Relaxed structures: Pm-3m TmIn3(110) on Pnma YScO3(001)

3 cells of TmIn3(110) on 2 of YScO3(001), with [1-11] along [010]; the film is strained by +2.5% and +0.0% in the plane and −0.6% along its normal. The learned potential PET-MAD placed the film on the substrate, for up to three pairs of terminations. DFT then relaxed up to 6 Å on each side of the interface, with the rest of the substrate held and the rest of the film rigid, and the same atoms of each slab alone.

The interface (36 In, 84 O, 28 Sc, 12 Tm and 28 Y atoms), relaxed in r2SCAN+rVV10:
188
Lattice="0 7.8883 0 -11.4296 0 0 0 0 44.8" pbc="T T F"
O -9.34 3.762 6.848
O -3.625 3.762 6.848
O -9.337 0.181 6.851
O -3.622 0.181 6.851
O -11.103 5.915 7.117
O -5.389 5.915 7.117
Y -8.353 1.974 7.588
Y -2.638 1.974 7.588
Sc -11.206 3.983 7.632
Sc -5.491 3.983 7.632
Y -8.82 5.918 7.62
Y -3.105 5.918 7.62
Sc -11.205 7.848 7.637
Sc -5.49 7.848 7.637
O -6.083 1.972 7.884
O -0.369 1.972 7.884
O -7.368 4.486 8.704
O -1.653 4.486 8.704
O -7.363 7.343 8.707
O -1.648 7.343 8.707
O -10.348 4.363 9.395
O -4.633 4.363 9.395
O -10.343 7.458 9.394
O -4.629 7.458 9.394
O -8.898 1.971 9.662
O -3.183 1.971 9.662
Y -6.072 5.912 10.173
Y -0.357 5.912 10.173
Sc -8.53 3.961 10.339
Sc -2.815 3.961 10.339
Sc -8.528 7.87 10.34
Sc -2.813 7.87 10.34
Y -11.048 1.973 10.45
Y -5.333 1.973 10.45
O -8.233 5.916 11.041
O -2.518 5.916 11.041
O -6.818 0.572 11.379
O -1.103 0.572 11.379
O -6.818 3.376 11.379
O -1.103 3.376 11.379
O -9.674 0.532 12.012
O -3.959 0.532 12.012
O -9.674 3.413 12.012
O -3.959 3.413 12.012
O -11.104 5.916 12.335
O -5.389 5.916 12.335
Y -8.208 1.972 12.934
Y -2.494 1.972 12.934
Sc -5.715 0 13.037
Sc 0 0 13.037
Sc -5.715 3.944 13.037
Sc 0 3.944 13.037
Y -8.936 5.916 13.139
Y -3.221 5.916 13.139
O -6.041 1.972 13.739
O -0.326 1.972 13.739
O -7.471 4.476 14.062
O -1.756 4.476 14.062
O -7.471 7.357 14.062
O -1.756 7.357 14.062
O -10.328 4.476 14.72
O -4.613 4.476 14.72
O -10.328 7.357 14.72
O -4.613 7.357 14.72
O -8.898 1.972 15.043
O -3.183 1.972 15.043
Y -6.079 5.916 15.643
Y -0.364 5.916 15.643
Sc -8.572 0 15.745
Sc -2.857 0 15.745
Sc -8.572 3.944 15.745
Sc -2.857 3.944 15.745
Y -11.066 1.972 15.848
Y -5.351 1.972 15.848
O -8.246 5.916 16.448
O -2.531 5.916 16.448
O -6.816 0.532 16.771
O -1.102 0.532 16.771
O -6.816 3.413 16.771
O -1.102 3.413 16.771
O -9.674 0.532 17.429
O -3.959 0.532 17.429
O -9.674 3.413 17.429
O -3.959 3.413 17.429
O -11.104 5.916 17.752
O -5.389 5.916 17.752
Y -8.208 1.972 18.351
Y -2.494 1.972 18.351
Sc -5.715 0 18.454
Sc 0 0 18.454
Sc -5.715 3.944 18.454
Sc 0 3.944 18.454
Y -8.936 5.916 18.556
Y -3.221 5.916 18.556
O -6.041 1.972 19.156
O -0.326 1.972 19.156
O -7.471 4.476 19.479
O -1.756 4.476 19.479
O -7.471 7.357 19.479
O -1.756 7.357 19.479
O -10.285 4.472 20.116
O -10.247 7.283 20.057
O -4.594 7.357 20.115
O -4.643 4.432 20.186
O -8.909 1.996 20.457
O -3.157 1.975 20.512
Y -6.078 5.952 21.036
Sc -8.617 0.029 21.128
Sc -2.833 0.019 21.148
Y -0.356 5.941 21.088
Sc -8.581 3.935 21.162
Sc -2.833 3.929 21.193
Y -5.349 1.998 21.253
Y -11.106 2.1 21.298
O -8.224 5.914 21.834
O -2.608 5.925 21.798
O -0.944 0.284 21.902
O -0.929 3.853 21.99
O -6.732 0.46 22.052
O -6.828 3.331 22.308
O -9.803 0.721 22.716
O -3.985 0.326 22.946
O -3.946 3.382 22.946
O -9.726 3.519 22.894
O -5.492 5.816 23.312
O -10.998 6.036 23.386
Sc -0.117 0.161 23.709
Y -8.327 1.936 23.841
Y -3.223 5.984 23.832
Sc -5.95 7.78 23.817
O -0.811 2.096 23.95
Sc -0.182 3.999 23.851
Y -8.847 5.831 23.9
Sc -5.781 3.862 23.982
Y -2.902 1.768 24.249
O -7.837 7.658 24.433
O -5.776 1.827 24.672
O -1.909 7.556 24.711
O -7.761 4.005 24.833
O -1.635 4.879 24.988
Tm -1.171 6.466 26.413
In -10.517 1.389 26.5
In -3.453 4.071 26.624
Tm -5.272 1.582 26.733
Tm -8.478 3.918 26.798
In -6.681 6.649 26.751
In -2.068 1.453 27.886
In -9.669 6.592 27.94
In -0.099 3.925 28.128
In -3.923 6.757 28.121
In -7.909 1.261 28.242
In -5.896 4.077 28.418
In -1.082 6.655 29.717
Tm -10.651 1.33 29.834
Tm -2.973 4.042 29.814
In -4.878 1.391 29.877
In -8.765 4.058 29.891
Tm -6.798 6.676 29.944
In -2.07 1.351 31.314
In -7.756 1.413 31.4
In -0.159 4.027 31.365
In -9.709 6.623 31.378
In -3.893 6.657 31.392
In -5.849 4.02 31.455
In -10.614 1.39 33.03
Tm -4.9 1.39 33.03
Tm -8.709 4.019 33.03
In -2.995 4.019 33.03
In -6.805 6.649 33.03
Tm -1.09 6.649 33.03
In -7.739 1.421 34.67
In -2.063 1.356 34.67
In -5.873 3.985 34.67
In -0.119 4.05 34.67
In -9.683 6.615 34.67
In -3.929 6.68 34.67
Tm -10.62 1.383 36.205
Tm -3 4.012 36.205
Tm -6.81 6.642 36.205
In -4.904 1.387 36.531
In -8.714 4.017 36.531
In -1.094 6.646 36.531
In -2.086 1.341 37.851
In -7.727 1.431 37.851
In -5.895 3.97 37.851
In -0.107 4.06 37.851
In -9.705 6.599 37.851
In -3.917 6.69 37.851

The strained slab of Pm-3m TmIn3(110) alone (36 In and 12 Tm atoms), relaxed in r2SCAN+rVV10:
48
Lattice="0 7.8883 0 -11.4296 0 0 0 0 25.6" pbc="T T F"
In -10.612 1.371 7.136
In -2.992 4 7.136
In -6.802 6.63 7.136
Tm -4.897 1.371 7.439
Tm -8.707 4 7.439
Tm -1.087 6.63 7.439
In -7.794 1.323 8.709
In -2 1.419 8.709
In -5.81 4.048 8.709
In -0.174 3.952 8.709
In -3.984 6.582 8.709
In -9.619 6.678 8.709
Tm -10.611 1.371 10.51
In -4.896 1.371 10.484
In -8.706 4.001 10.484
Tm -2.991 4.001 10.51
Tm -6.801 6.63 10.51
In -1.086 6.63 10.484
In -7.736 1.392 11.992
In -2.055 1.351 11.992
In -5.865 3.98 11.992
In -0.117 4.022 11.992
In -9.675 6.61 11.992
In -3.927 6.651 11.992
In -10.609 1.372 13.657
Tm -4.894 1.372 13.657
Tm -8.704 4.002 13.657
In -2.99 4.002 13.657
In -6.799 6.631 13.657
Tm -1.085 6.631 13.657
In -2.058 1.339 15.297
In -7.734 1.403 15.297
In -5.868 3.968 15.297
In -0.114 4.033 15.297
In -9.678 6.598 15.297
In -3.924 6.662 15.297
Tm -10.615 1.365 16.832
Tm -2.995 3.995 16.832
Tm -6.805 6.624 16.832
In -4.899 1.37 17.158
In -8.709 3.999 17.158
In -1.089 6.629 17.158
In -2.08 1.323 18.479
In -7.722 1.414 18.478
In -5.89 3.953 18.479
In -0.102 4.043 18.478
In -9.7 6.582 18.479
In -3.912 6.673 18.478

The interface (36 In, 84 O, 28 Sc, 12 Tm and 28 Y atoms), relaxed in r2SCAN+rVV10:
188
Lattice="0 7.8883 0 -11.4296 0 0 0 0 44.8" pbc="T T F"
O -9.337 0.181 6.848
O -3.622 0.181 6.848
O -9.34 3.762 6.845
O -3.625 3.762 6.845
O -11.103 5.915 7.114
O -5.389 5.915 7.114
Y -8.353 1.974 7.585
Y -2.638 1.974 7.585
Sc -11.206 3.983 7.629
Sc -5.491 3.983 7.629
Y -8.82 5.918 7.617
Y -3.105 5.918 7.617
Sc -11.205 7.848 7.635
Sc -5.49 7.848 7.635
O -6.083 1.972 7.881
O -0.369 1.972 7.881
O -7.368 4.486 8.701
O -1.653 4.486 8.701
O -7.363 7.343 8.704
O -1.648 7.343 8.704
O -10.348 4.363 9.392
O -4.633 4.363 9.392
O -10.343 7.458 9.392
O -4.629 7.458 9.392
O -8.898 1.971 9.66
O -3.183 1.971 9.66
Y -6.072 5.912 10.17
Y -0.357 5.912 10.17
Sc -8.53 3.961 10.336
Sc -2.815 3.961 10.336
Sc -8.528 7.87 10.337
Sc -2.813 7.87 10.337
Y -11.048 1.973 10.447
Y -5.333 1.973 10.447
O -8.233 5.916 11.038
O -2.518 5.916 11.038
O -6.818 0.572 11.376
O -1.103 0.572 11.376
O -6.818 3.376 11.376
O -1.103 3.376 11.376
O -9.674 0.532 12.009
O -3.959 0.532 12.009
O -9.674 3.413 12.009
O -3.959 3.413 12.009
O -11.104 5.916 12.332
O -5.389 5.916 12.332
Y -8.208 1.972 12.932
Y -2.494 1.972 12.932
Sc -5.715 0 13.034
Sc 0 0 13.034
Sc -5.715 3.944 13.034
Sc 0 3.944 13.034
Y -8.936 5.916 13.137
Y -3.221 5.916 13.137
O -6.041 1.972 13.736
O -0.326 1.972 13.736
O -7.471 4.476 14.059
O -1.756 4.476 14.059
O -7.471 7.357 14.059
O -1.756 7.357 14.059
O -10.328 4.476 14.717
O -4.613 4.476 14.717
O -10.328 7.357 14.717
O -4.613 7.357 14.717
O -8.898 1.972 15.04
O -3.183 1.972 15.04
Y -6.079 5.916 15.64
Y -0.364 5.916 15.64
Sc -8.572 0 15.743
Sc -2.857 0 15.743
Sc -8.572 3.944 15.743
Sc -2.857 3.944 15.743
Y -11.066 1.972 15.845
Y -5.351 1.972 15.845
O -8.246 5.916 16.445
O -2.531 5.916 16.445
O -6.816 0.532 16.768
O -1.102 0.532 16.768
O -6.816 3.413 16.768
O -1.102 3.413 16.768
O -9.674 0.532 17.426
O -3.959 0.532 17.426
O -9.674 3.413 17.426
O -3.959 3.413 17.426
O -11.104 5.916 17.749
O -5.389 5.916 17.749
Y -8.208 1.972 18.348
Y -2.494 1.972 18.348
Sc -5.715 0 18.451
Sc 0 0 18.451
Sc -5.715 3.944 18.451
Sc 0 3.944 18.451
Y -8.936 5.916 18.553
Y -3.221 5.916 18.553
O -6.041 1.972 19.153
O -0.326 1.972 19.153
O -7.471 4.476 19.476
O -1.756 4.476 19.476
O -7.471 7.357 19.476
O -1.756 7.357 19.476
O -10.305 4.467 20.122
O -4.585 4.48 20.113
O -10.3 7.337 20.12
O -4.585 7.344 20.115
O -8.895 1.971 20.469
O -3.174 1.969 20.467
Y -6.093 5.908 21.032
Y -0.369 5.899 21.04
Sc -2.861 0.027 21.148
Sc -8.588 0.032 21.167
Sc -8.565 3.909 21.163
Sc -2.857 3.914 21.159
Y -11.053 2.014 21.272
Y -5.333 1.99 21.254
O -8.271 5.917 21.799
O -2.556 5.918 21.79
O -6.707 0.377 22.011
O -1.006 0.404 22.033
O -6.696 3.576 22.018
O -0.996 3.59 22.045
O -4.022 3.377 22.847
O -4.004 0.509 22.903
O -9.715 0.572 22.908
O -9.725 3.426 22.881
O -11.123 5.93 23.301
O -5.414 5.921 23.322
Sc -5.91 0.013 23.748
Sc -0.151 0.014 23.757
Sc -5.897 3.942 23.811
Sc -0.206 3.971 23.849
Y -8.89 5.854 23.843
Y -3.198 5.929 23.816
Y -2.727 1.989 24.118
Y -8.494 2.055 24.225
O -6.159 1.952 24.424
O -0.453 1.976 24.38
O -7.702 4.2 24.602
O -2.067 4.223 24.613
O -2.009 7.577 24.641
O -7.728 7.569 24.659
In -5.488 1.892 26.619
In -3.595 4.307 26.616
In -11.408 1.844 26.653
In -9.614 4.43 26.652
In -1.661 7.095 26.748
In -7.59 7.112 26.789
In -4.625 7.048 27.827
In -8.437 1.875 27.973
In -0.927 4.434 28.134
Tm -6.62 4.49 28.305
Tm -10.401 7.124 28.29
Tm -2.792 1.784 28.372
In -5.653 1.826 29.834
In -9.487 4.453 29.81
In -3.75 4.462 29.794
In -11.331 1.854 29.877
In -7.589 7.077 29.937
In -1.779 7.088 29.914
Tm -4.693 7.099 31.297
Tm -8.499 1.851 31.362
Tm -0.911 4.471 31.414
In -10.4 7.082 31.436
In -2.802 1.859 31.465
In -6.596 4.458 31.454
In -11.364 1.848 33.042
In -5.649 1.848 33.042
In -9.459 4.477 33.042
In -3.744 4.477 33.042
In -7.554 7.107 33.042
In -1.839 7.107 33.042
In -8.511 1.847 34.626
Tm -2.792 1.843 34.602
Tm -6.602 4.473 34.602
In -0.892 4.476 34.626
Tm -10.412 7.102 34.602
In -4.701 7.106 34.626
In -11.394 1.798 36.384
In -5.625 1.895 36.384
In -3.774 4.427 36.384
In -9.435 4.524 36.384
In -7.584 7.056 36.384
In -1.815 7.154 36.384
Tm -8.511 1.845 37.728
Tm -0.892 4.474 37.728
Tm -4.702 7.104 37.728
In -2.791 1.845 37.954
In -6.601 4.475 37.954
In -10.411 7.104 37.954

The strained slab of Pm-3m TmIn3(110) alone (36 In and 12 Tm atoms), relaxed in r2SCAN+rVV10:
48
Lattice="0 7.8883 0 -11.4296 0 0 0 0 25.6" pbc="T T F"
In -11.276 1.826 7.153
In -5.51 1.773 7.154
In -9.32 4.403 7.155
In -3.656 4.456 7.153
In -1.7 7.032 7.153
In -7.466 7.085 7.152
In -8.393 1.8 8.495
In -0.773 4.429 8.495
In -4.583 7.059 8.496
Tm -2.677 1.8 8.815
Tm -6.487 4.429 8.815
Tm -10.297 7.059 8.815
In -11.222 1.845 10.326
In -5.56 1.757 10.327
In -9.37 4.386 10.327
In -3.602 4.475 10.326
In -1.751 7.016 10.326
In -7.412 7.104 10.325
Tm -8.39 1.801 11.926
In -2.676 1.801 11.922
In -6.486 4.431 11.922
Tm -0.77 4.431 11.927
In -10.296 7.06 11.922
Tm -4.58 7.06 11.927
In -11.246 1.803 13.56
In -5.532 1.803 13.56
In -9.341 4.432 13.56
In -3.627 4.432 13.56
In -7.436 7.062 13.56
In -1.722 7.062 13.56
In -8.394 1.802 15.143
Tm -2.675 1.798 15.12
Tm -6.485 4.428 15.12
In -0.774 4.431 15.143
Tm -10.295 7.057 15.12
In -4.584 7.06 15.143
In -11.276 1.752 16.902
In -5.508 1.849 16.902
In -3.657 4.382 16.902
In -9.318 4.479 16.902
In -7.467 7.011 16.902
In -1.698 7.108 16.902
Tm -8.394 1.8 18.246
Tm -0.775 4.429 18.246
Tm -4.585 7.059 18.246
In -2.674 1.8 18.472
In -6.484 4.43 18.472
In -10.294 7.059 18.472
